Relaxed crystal structures

Hf5Zr5Ga6 (Amm2), relaxed in r2SCAN:
{"group": "Amm2", "cell": {"a": 5.729, "b": 13.869, "c": 8.043}, "sites": [["Hf", "2a", 0, 0, 0], ["Hf", "8f", 0.2499, 0.167, 0.2535], ["Zr", "2b", 0.5, 0, 0.5075], ["Zr", "4d", 0, 0.1213, 0.6322], ["Zr", "4e", 0.5, 0.1212, 0.8751], ["Ga", "2a", 0, 0, 0.3596], ["Ga", "2b", 0.5, 0, 0.1468], ["Ga", "4d", 0, 0.196, 0.9506], ["Ga", "4e", 0.5, 0.1967, 0.5566]]}
